Relaxed point defects in Ra2MgWO6 (Fm-3m)

Each is one defect in a periodic cell, named by the atoms that it adds and removes. Nearby atoms may have rearranged, and its site needn't be the most stable one. Unless it was free, the lattice is the bulk crystal's, which may come from another functional.

One interstitial Ni atom (Mg6NiO36Ra12W6, charge +2), loosely relaxed in r2SCAN:
61
Lattice="8.2413 4.1206 -4.1206 4.1206 -8.2413 -4.1206 -4.1206 -4.1206 -8.2413" pbc="T T T"
Ra 6.176 -6.167 -14.474
O 6.072 -8.268 -12.405
W 4.121 -8.238 -12.363
O 4.096 -6.279 -12.416
O 8.297 -6.02 -12.444
Mg 4.114 -4.07 -12.411
O 6.327 -4.051 -12.443
O 2.168 -8.217 -12.323
O 4.076 -1.989 -12.336
W 4.067 -0.067 -12.305
Ra 6.215 -6.145 -10.789
O 8.259 -4.098 -10.481
O 4.141 -8.214 -10.438
O -0.011 -4.099 -10.445
O 4.086 -0.061 -10.376
Ra 2.059 -10.316 -10.252
Ra 2.105 -6.183 -10.322
Ra 2.012 -2.056 -10.286
Ra 6.208 -2.082 -10.31
O 0.031 -8.177 -10.228
O 4.13 -4.139 -10.162
W 0.053 -8.169 -8.303
O 1.988 -8.184 -8.276
O 0.043 -6.248 -8.268
O 8.064 -6.24 -8.261
Mg 8.253 -4.109 -8.255
Mg 4.17 -0.012 -8.278
Mg 4.107 -8.251 -8.244
Ni 6.18 -6.181 -8.243
O 4.296 -6.12 -8.227
O 6.13 -4.293 -8.245
O -2.207 -4.187 -8.161
Mg 0.003 -4.167 -8.194
O 2.224 -4.191 -8.228
O 10.372 -4.176 -8.208
W 4.096 -4.093 -8.231
O 4.2 -2.223 -8.233
O 0.019 -1.959 -8.191
O 8.236 -1.953 -8.24
O 6.297 -0.002 -8.248
O 4.139 -4.127 -6.3
O 8.222 0.014 -6.302
Ra 6.214 -2.08 -6.195
Ra 2.028 -2.034 -6.172
Ra 6.158 2.084 -6.221
Ra 2.086 -6.203 -6.144
O 0.02 -4.13 -6.062
O 4.103 0.01 -6.065
O 4.1 -8.264 -6.003
O 8.215 -4.15 -6.045
Ra 6.135 -6.225 -5.701
W -0.001 -4.12 -4.122
O 1.942 -4.114 -4.116
Mg 4.07 -4.106 -4.085
O 0.005 -2.164 -4.126
O 4.041 -1.896 -4.133
W 4.143 -0.027 -4.134
O 6.016 0.075 -4.138
O 2.11 0.174 -4.122
O 4.061 -6.338 -4.038
Ra 2.033 -2.03 -2.054

One interstitial Ni atom (Mg6NiO36Ra12W6, charge +4, atomic moments summing to 1.8 μB), loosely relaxed in r2SCAN:
61
Lattice="8.2413 4.1206 -4.1206 4.1206 -8.2413 -4.1206 -4.1206 -4.1206 -8.2413" pbc="T T T"
Ra 6.192 -6.144 -14.485
O 8.304 -5.993 -12.451
Mg 4.151 -4.049 -12.45
O 6.33 -4.03 -12.454
O 6.07 -8.254 -12.412
W 4.124 -8.222 -12.363
O 4.095 -6.269 -12.422
O 2.177 -8.195 -12.316
O 4.08 -1.982 -12.334
W 4.063 -0.067 -12.297
Ra 6.225 -6.113 -10.849
O -0.042 -4.051 -10.489
O 8.249 -4.085 -10.484
O 4.156 -8.184 -10.429
O 4.085 -0.054 -10.373
Ra 2.103 -6.189 -10.313
Ra 6.218 -2.054 -10.324
Ra 2.025 -2.017 -10.294
Ra 2.053 -10.299 -10.24
O 0.043 -8.151 -10.233
O 4.167 -4.155 -10.118
O 1.994 -8.153 -8.272
W 0.06 -8.139 -8.309
O 0.046 -6.223 -8.273
O 7.988 -6.205 -8.259
Mg 8.288 -4.053 -8.252
Mg 4.182 0.039 -8.298
Mg 4.077 -8.274 -8.233
Ni 6.183 -6.164 -8.242
O 4.377 -6.122 -8.227
O 6.149 -4.341 -8.231
O -2.206 -4.175 -8.152
Mg -0.026 -4.156 -8.155
O 2.221 -4.177 -8.223
O 10.372 -4.173 -8.213
W 4.051 -4.019 -8.222
O 4.203 -2.194 -8.217
O 0.028 -1.937 -8.186
O 8.233 -1.937 -8.239
O 6.3 0.012 -8.242
O 4.173 -4.154 -6.321
O 8.226 0.026 -6.307
Ra 6.251 -2.058 -6.199
Ra 1.995 -2.025 -6.165
Ra 6.181 2.115 -6.24
Ra 2.062 -6.201 -6.123
O 0.017 -4.11 -6.058
O 8.209 -4.144 -6.057
O 4.116 -8.243 -6.002
O 4.072 0.07 -6.044
Ra 6.138 -6.215 -5.645
W 0.004 -4.103 -4.122
O 1.948 -4.097 -4.125
Mg 4.066 -4.123 -4.067
O 0.012 -2.148 -4.126
O 4.045 -1.892 -4.148
W 4.195 -0.067 -4.144
O 6.025 0.093 -4.142
O 2.096 0.254 -4.134
O 4.063 -6.334 -4.036
Ra 2.029 -2.037 -2.043

One interstitial Ni atom (Mg6NiO36Ra12W6), loosely relaxed in r2SCAN:
61
Lattice="8.2413 4.1206 -4.1206 4.1206 -8.2413 -4.1206 -4.1206 -4.1206 -8.2413" pbc="T T T"
Ra 6.162 -6.15 -14.45
W 4.094 -8.256 -12.383
O 6.05 -8.267 -12.387
O 4.103 -6.304 -12.418
O 8.224 -6.033 -12.405
Mg 4.057 -4.082 -12.413
O 6.279 -4.063 -12.407
O 2.148 -8.226 -12.346
O 4.068 -1.953 -12.341
W 4.069 -0.03 -12.309
Ra 6.089 -6.134 -10.638
O 8.227 -4.093 -10.453
O 4.101 -8.216 -10.445
O -0.004 -4.089 -10.429
O 4.098 -0.029 -10.372
Ra 2.045 -10.295 -10.265
Ra 2.03 -6.161 -10.345
Ra 2.07 -2.089 -10.25
Ra 6.168 -2.082 -10.294
O -0.014 -8.201 -10.208
O 4.109 -4.136 -10.18
W 0.003 -8.194 -8.273
O 1.931 -8.224 -8.264
Mg 4.116 -8.188 -8.269
O 0.004 -6.26 -8.256
O 8.685 -6.203 -8.252
O 6.28 0.006 -8.254
Ni 6.864 -6.359 -8.245
O 3.999 -6.092 -8.231
O 6.075 -4.385 -8.237
W 4.098 -4.178 -8.231
O -2.206 -4.143 -8.186
Mg 0.001 -4.126 -8.224
O 2.166 -4.109 -8.226
Mg 8.293 -4.088 -8.231
O 10.404 -4.059 -8.202
O 4.209 -2.236 -8.225
O -0.031 -1.955 -8.221
O 8.205 -1.953 -8.242
Mg 4.134 -0.011 -8.242
O 4.1 -4.138 -6.281
O 8.227 0.017 -6.314
Ra 2.042 -6.175 -6.164
Ra 6.156 -2.062 -6.176
Ra 2.065 -2.03 -6.162
Ra 6.19 2.074 -6.233
O -0.012 -4.129 -6.07
O 8.211 -4.14 -6.066
O 4.11 0.03 -6.083
O 4.087 -8.229 -6.012
Ra 6.044 -6.178 -5.859
W -0.014 -4.112 -4.13
O 1.925 -4.128 -4.125
Mg 4.063 -4.053 -4.092
O -0.011 -2.175 -4.148
O 4.057 -1.943 -4.133
O 6.113 -0.099 -4.145
O 2.071 0.034 -4.125
W 4.151 0.046 -4.133
O 4.09 -6.297 -4.037
Ra 2.045 -2.006 -2.085

One interstitial Ni atom (Mg6NiO36Ra12W6, charge +1, atomic moments summing to 1 μB), loosely relaxed in r2SCAN:
61
Lattice="8.2413 4.1206 -4.1206 4.1206 -8.2413 -4.1206 -4.1206 -4.1206 -8.2413" pbc="T T T"
Ra 6.175 -6.174 -14.455
O 6.07 -8.261 -12.403
W 4.123 -8.237 -12.363
O 4.103 -6.282 -12.411
O 8.287 -6.026 -12.437
Mg 4.099 -4.081 -12.408
O 6.325 -4.06 -12.435
O 2.172 -8.225 -12.324
O 4.079 -1.986 -12.34
W 4.068 -0.062 -12.307
Ra 6.206 -6.152 -10.745
O 8.255 -4.1 -10.48
O 4.14 -8.213 -10.436
O -0.022 -4.095 -10.432
O 4.091 -0.054 -10.378
Ra 2.061 -10.313 -10.253
Ra 2.096 -6.153 -10.325
Ra 2.027 -2.083 -10.28
Ra 6.193 -2.085 -10.302
O 0.027 -8.184 -10.229
O 4.141 -4.142 -10.175
W 0.051 -8.178 -8.3
O 1.98 -8.204 -8.277
Mg 4.122 -8.235 -8.254
O 0.039 -6.252 -8.267
O 8.204 -6.248 -8.262
Mg 4.155 -0.033 -8.272
Ni 6.18 -6.18 -8.245
O 4.156 -6.111 -8.227
O -2.205 -4.175 -8.17
Mg 0.019 -4.157 -8.198
O 10.379 -4.153 -8.209
O 2.209 -4.15 -8.23
W 4.122 -4.122 -8.236
O 6.113 -4.149 -8.244
Mg 8.237 -4.124 -8.235
O 4.153 -2.21 -8.232
O 0.009 -1.954 -8.196
O 8.251 -1.946 -8.237
O 6.293 -0.013 -8.249
O 4.141 -4.134 -6.291
O 8.229 0.012 -6.303
Ra 2.089 -6.19 -6.168
Ra 6.189 -2.07 -6.181
Ra 2.052 -2.043 -6.184
Ra 6.156 2.07 -6.205
O 0.013 -4.131 -6.063
O 4.1 0.017 -6.075
O 4.102 -8.259 -6.005
O 8.216 -4.149 -6.048
Ra 6.144 -6.216 -5.752
W -0.002 -4.118 -4.122
O 1.946 -4.109 -4.115
Mg 4.086 -4.085 -4.094
O -0.007 -2.17 -4.129
O 4.087 -1.909 -4.132
O 2.127 0.031 -4.123
W 4.117 0.003 -4.131
O 6.03 0.034 -4.135
O 4.072 -6.333 -4.045
Ra 2.041 -2.027 -2.063

One interstitial Ni atom (Mg6NiO36Ra12W6, charge +3, atomic moments summing to 0.9 μB), loosely relaxed in r2SCAN:
61
Lattice="8.2413 4.1206 -4.1206 4.1206 -8.2413 -4.1206 -4.1206 -4.1206 -8.2413" pbc="T T T"
Ra 6.183 -6.166 -14.477
O 6.072 -8.268 -12.405
W 4.119 -8.241 -12.364
O 4.094 -6.279 -12.42
O 8.303 -6.015 -12.449
Mg 4.131 -4.067 -12.438
O 6.33 -4.046 -12.447
O 2.167 -8.212 -12.322
O 4.067 -1.997 -12.33
W 4.058 -0.077 -12.301
Ra 6.22 -6.13 -10.838
O -0.018 -4.083 -10.47
O 8.258 -4.101 -10.485
O 4.15 -8.202 -10.437
O 4.082 -0.07 -10.377
Ra 2.055 -10.314 -10.252
Ra 2.116 -6.201 -10.317
Ra 6.227 -2.075 -10.332
Ra 2.002 -2.038 -10.289
O 0.036 -8.168 -10.23
O 4.136 -4.156 -10.138
W 0.06 -8.161 -8.306
O 1.997 -8.175 -8.276
O 0.052 -6.241 -8.276
O 7.972 -6.209 -8.258
Mg 4.177 0.019 -8.295
Mg 4.1 -8.291 -8.242
O 4.388 -6.151 -8.229
Ni 6.18 -6.18 -8.243
O 6.134 -4.301 -8.243
O -2.212 -4.193 -8.159
Mg -0.013 -4.171 -8.168
O 2.235 -4.198 -8.229
O 10.363 -4.184 -8.21
Mg 8.26 -4.068 -8.247
W 4.086 -4.036 -8.229
O 4.197 -2.2 -8.226
O 0.025 -1.96 -8.186
O 8.234 -1.953 -8.239
O 6.295 -0.009 -8.247
O 4.145 -4.155 -6.318
O 8.221 0.01 -6.305
Ra 6.249 -2.083 -6.192
Ra 1.99 -2.035 -6.175
Ra 6.169 2.089 -6.231
Ra 2.07 -6.207 -6.134
O 0.018 -4.128 -6.061
O 4.102 -8.258 -6.001
O 8.21 -4.158 -6.048
O 4.094 0.037 -6.048
Ra 6.14 -6.229 -5.647
W -0.001 -4.12 -4.122
O 1.944 -4.108 -4.118
Mg 4.062 -4.138 -4.07
O 0.005 -2.165 -4.127
O 4.042 -1.918 -4.14
W 4.154 -0.081 -4.137
O 6.004 0.08 -4.136
O 2.105 0.182 -4.123
O 4.057 -6.344 -4.037
Ra 2.011 -2.045 -2.033
